Relaxed crystal structures

CaGd2SnC (P4/mmm), relaxed in r2SCAN:
{"group": "P4/mmm", "cell": {"a": 4.948, "c": 4.965}, "sites": [["Sn", "1a", 0, 0, 0], ["C", "1d", 0.5, 0.5, 0.5], ["Gd", "2e", 0, 0.5, 0.5], ["Ca", "1c", 0.5, 0.5, 0]]}

Gd2YbSnC (P4/mmm), relaxed in r2SCAN:
{"group": "P4/mmm", "cell": {"a": 4.944, "c": 4.874}, "sites": [["Sn", "1a", 0, 0, 0], ["C", "1d", 0.5, 0.5, 0.5], ["Gd", "2e", 0, 0.5, 0.5], ["Yb", "1c", 0.5, 0.5, 0]]}

GdYb2SnN (P4/mmm), relaxed in r2SCAN:
{"group": "P4/mmm", "cell": {"a": 4.785, "c": 4.841}, "sites": [["Sn", "1a", 0, 0, 0], ["N", "1d", 0.5, 0.5, 0.5], ["Yb", "2e", 0, 0.5, 0.5], ["Gd", "1c", 0.5, 0.5, 0]]}

GdLu2AlC (P4/mmm), relaxed in r2SCAN:
{"group": "P4/mmm", "cell": {"a": 4.74, "c": 4.913}, "sites": [["Al", "1a", 0, 0, 0], ["C", "1d", 0.5, 0.5, 0.5], ["Lu", "2e", 0, 0.5, 0.5], ["Gd", "1c", 0.5, 0.5, 0]]}

CaGd2InN (P4/mmm), relaxed in r2SCAN:
{"group": "P4/mmm", "cell": {"a": 4.879, "c": 4.877}, "sites": [["In", "1a", 0, 0, 0], ["N", "1d", 0.5, 0.5, 0.5], ["Gd", "2e", 0, 0.5, 0.5], ["Ca", "1c", 0.5, 0.5, 0]]}

Li4GdLuIn2 (P4/mmm), relaxed in r2SCAN:
{"group": "P4/mmm", "cell": {"a": 4.818, "c": 6.816}, "sites": [["Gd", "1a", 0, 0, 0], ["Lu", "1d", 0.5, 0.5, 0.5], ["In", "1c", 0.5, 0.5, 0], ["In", "1b", 0, 0, 0.5], ["Li", "4i", 0, 0.5, 0.2533]]}

GdLuGa2Al4 (P4/mmm), relaxed in r2SCAN:
{"group": "P4/mmm", "cell": {"a": 4.193, "c": 8.434}, "sites": [["Gd", "1a", 0, 0, 0], ["Lu", "1b", 0, 0, 0.5], ["Ga", "1c", 0.5, 0.5, 0], ["Ga", "1d", 0.5, 0.5, 0.5], ["Al", "4i", 0, 0.5, 0.2549]]}

GdLu5Al2C2 (P4/mmm), relaxed in r2SCAN:
{"group": "P4/mmm", "cell": {"a": 4.728, "c": 9.634}, "sites": [["Al", "1a", 0, 0, 0], ["Al", "1b", 0, 0, 0.5], ["Gd", "1c", 0.5, 0.5, 0], ["Lu", "1d", 0.5, 0.5, 0.5], ["C", "2h", 0.5, 0.5, 0.2557], ["Lu", "4i", 0, 0.5, 0.2548]]}
